Relaxed surfaces of Fe3GeSn (R-3m)

Miller indices refer to the conventional cell with roughly a = 5.2 Å, c = 19.9 Å. A slab's termination, or an adsorbate's site, needn't be the most stable one. Unless it was free, the lattice is the bulk crystal's, which may come from another functional.

A (0001) slab (12 Fe, 4 Ge and 4 Sn atoms, net moment 25.5 μB), relaxed in RPBE with the first 10 atoms held:
20
Lattice="5.1465 0 0 -2.5733 4.457 0 0 0 25.5995" pbc="T T F"
Sn 0 0 5.782
Sn 2.573 1.486 5.892
Fe 1.256 0.725 8.233
Fe 3.891 0.725 8.233
Fe 2.573 3.007 8.233
Ge 0 2.971 8.284
Ge 2.573 1.486 10.335
Fe 0 1.449 10.41
Fe -1.318 3.732 10.41
Fe 1.318 3.732 10.41
Sn 0 2.971 12.689
Sn 0 0 12.751
Fe 0 1.512 15.044
Ge 2.573 1.486 15.007
Fe -1.264 3.701 15.044
Fe 1.264 3.701 15.044
Fe -1.279 2.233 17.106
Fe 1.279 2.233 17.106
Fe 0 4.448 17.106
Ge 0 0 17.374

A (0001) slab with O added as an adsorbate (36 Fe, 12 Ge, 1 O and 12 Sn atoms, net moment 76.2 μB), relaxed in RPBE with the first 30 atoms held:
61
Lattice="0 8.914 0 -7.7198 4.457 0 0 0 25.5995" pbc="T T F"
Sn 0 0 5.782
Sn -2.573 4.457 5.782
Sn -5.147 8.914 5.782
Sn -2.573 1.486 5.892
Sn -5.147 5.943 5.892
Sn 0 5.943 5.892
Fe -1.256 0.725 8.233
Fe -2.573 3.007 8.233
Fe -6.464 5.182 8.233
Fe -3.829 5.182 8.233
Fe -1.318 5.182 8.233
Fe -5.147 7.464 8.233
Fe 0 7.464 8.233
Fe -6.402 9.639 8.233
Fe -3.891 9.639 8.233
Ge -5.147 2.971 8.284
Ge 0 2.971 8.284
Ge -2.573 7.428 8.284
Ge -2.573 1.486 10.335
Ge -5.147 5.943 10.335
Ge 0 5.943 10.335
Fe 0 1.449 10.41
Fe -6.465 3.732 10.41
Fe -3.828 3.732 10.41
Fe -1.318 3.732 10.41
Fe -2.573 5.906 10.41
Fe -6.402 8.189 10.41
Fe -3.891 8.189 10.41
Fe -1.255 8.189 10.41
Fe -5.147 10.363 10.41
Sn -5.146 2.971 12.686
Sn -0.001 2.971 12.686
Sn -2.573 7.429 12.686
Sn -0.005 0.003 12.754
Sn -2.573 4.452 12.754
Sn -5.142 8.917 12.754
Ge -2.573 1.486 15.015
Fe -6.402 3.696 15.028
Ge -5.147 5.943 15.013
Ge 0 5.943 15.013
Fe -2.573 5.978 15.028
Fe -6.464 8.153 15.028
Fe -0.006 1.513 15.052
Fe -3.881 3.696 15.052
Fe -1.266 3.696 15.052
Fe -3.833 8.162 15.052
Fe -1.313 8.162 15.052
Fe -5.141 10.427 15.052
Fe -5.121 4.44 17.1
Fe -0.026 4.44 17.1
Fe -6.461 6.672 17.1
Fe -3.858 6.716 17.1
Fe -1.288 6.716 17.1
Fe -6.406 11.129 17.1
Fe -3.874 2.237 17.17
Fe -1.272 2.237 17.17
Fe -2.573 8.897 17.17
Ge -7.662 4.424 17.308
Ge -2.573 4.524 17.308
Ge -5.204 8.881 17.308
O -2.573 1.486 18.351

A (0001) slab with O added as an adsorbate (36 Fe, 12 Ge, 1 O and 12 Sn atoms, net moment 77 μB), relaxed in RPBE with the first 30 atoms held:
61
Lattice="0 8.914 0 -7.7198 4.457 0 0 0 25.5995" pbc="T T F"
Sn 0 0 5.782
Sn -2.573 4.457 5.782
Sn -5.147 8.914 5.782
Sn -2.573 1.486 5.892
Sn -5.147 5.943 5.892
Sn 0 5.943 5.892
Fe -1.256 0.725 8.233
Fe -2.573 3.007 8.233
Fe -6.464 5.182 8.233
Fe -3.829 5.182 8.233
Fe -1.318 5.182 8.233
Fe -5.147 7.464 8.233
Fe 0 7.464 8.233
Fe -6.402 9.639 8.233
Fe -3.891 9.639 8.233
Ge -5.147 2.971 8.284
Ge 0 2.971 8.284
Ge -2.573 7.428 8.284
Ge -2.573 1.486 10.335
Ge -5.147 5.943 10.335
Ge 0 5.943 10.335
Fe 0 1.449 10.41
Fe -6.465 3.732 10.41
Fe -3.828 3.732 10.41
Fe -1.318 3.732 10.41
Fe -2.573 5.906 10.41
Fe -6.402 8.189 10.41
Fe -3.891 8.189 10.41
Fe -1.255 8.189 10.41
Fe -5.147 10.363 10.41
Sn -5.147 2.971 12.717
Sn 0 2.971 12.677
Sn -2.573 7.428 12.677
Sn -7.711 4.452 12.751
Sn -2.582 4.452 12.751
Sn -5.147 8.925 12.751
Ge -2.593 1.497 15.012
Fe -0.014 1.514 15.017
Fe -1.255 3.712 15.017
Ge -5.147 5.92 15.012
Fe -2.559 5.971 15.017
Fe -6.451 8.145 15.017
Fe -3.842 8.145 15.017
Fe -1.318 8.169 15.017
Ge -7.7 10.411 15.012
Fe -6.413 3.702 15.096
Fe -3.88 3.702 15.096
Fe -5.147 10.423 15.096
Fe -1.301 2.271 17.083
Fe -6.463 6.652 17.083
Fe -3.83 6.652 17.083
Fe -1.272 6.728 17.083
Fe -7.676 8.905 17.083
Fe -2.617 8.905 17.083
Fe -3.816 2.203 17.208
Fe -5.147 4.508 17.208
Fe -6.477 11.117 17.208
Ge -0.09 0.052 17.319
Ge -2.483 4.509 17.319
Ge -5.147 8.81 17.319
O -5.147 2.971 18.33

A (0001) slab (36 Fe, 12 Ge and 12 Sn atoms, net moment 76.4 μB), relaxed in RPBE with the first 30 atoms held:
60
Lattice="0 8.914 0 -7.7198 4.457 0 0 0 25.5995" pbc="T T F"
Sn 0 0 5.782
Sn -2.573 4.457 5.782
Sn -5.147 8.914 5.782
Sn -2.573 1.486 5.892
Sn -5.147 5.943 5.892
Sn 0 5.943 5.892
Fe -1.256 0.725 8.233
Fe -2.573 3.007 8.233
Fe -6.464 5.182 8.233
Fe -3.829 5.182 8.233
Fe -1.318 5.182 8.233
Fe -5.147 7.464 8.233
Fe 0 7.464 8.233
Fe -6.402 9.639 8.233
Fe -3.891 9.639 8.233
Ge -5.147 2.971 8.284
Ge 0 2.971 8.284
Ge -2.573 7.428 8.284
Ge -2.573 1.486 10.335
Ge -5.147 5.943 10.335
Ge 0 5.943 10.335
Fe 0 1.449 10.41
Fe -6.465 3.732 10.41
Fe -3.828 3.732 10.41
Fe -1.318 3.732 10.41
Fe -2.573 5.906 10.41
Fe -6.402 8.189 10.41
Fe -3.891 8.189 10.41
Fe -1.255 8.189 10.41
Fe -5.147 10.363 10.41
Sn -5.146 2.971 12.689
Sn 0 2.971 12.689
Sn -2.573 7.428 12.689
Sn 0 0 12.751
Sn -2.573 4.457 12.751
Sn -5.147 8.914 12.751
Ge -2.573 1.486 15.008
Fe 0 1.511 15.045
Fe -6.411 3.701 15.045
Fe -3.882 3.701 15.045
Fe -1.264 3.701 15.045
Ge -5.147 5.943 15.007
Ge 0 5.943 15.007
Fe -2.573 5.968 15.045
Fe -6.455 8.158 15.045
Fe -3.838 8.158 15.045
Fe -1.309 8.158 15.045
Fe -5.146 10.425 15.045
Fe -3.869 2.234 17.105
Fe -1.277 2.234 17.105
Fe -5.147 4.446 17.104
Fe 0 4.446 17.104
Fe -6.442 6.691 17.104
Fe -3.85 6.691 17.104
Fe -1.296 6.691 17.104
Fe -2.573 8.903 17.105
Fe -6.424 11.148 17.104
Ge 0 0 17.376
Ge -2.573 4.457 17.376
Ge -5.146 8.914 17.376
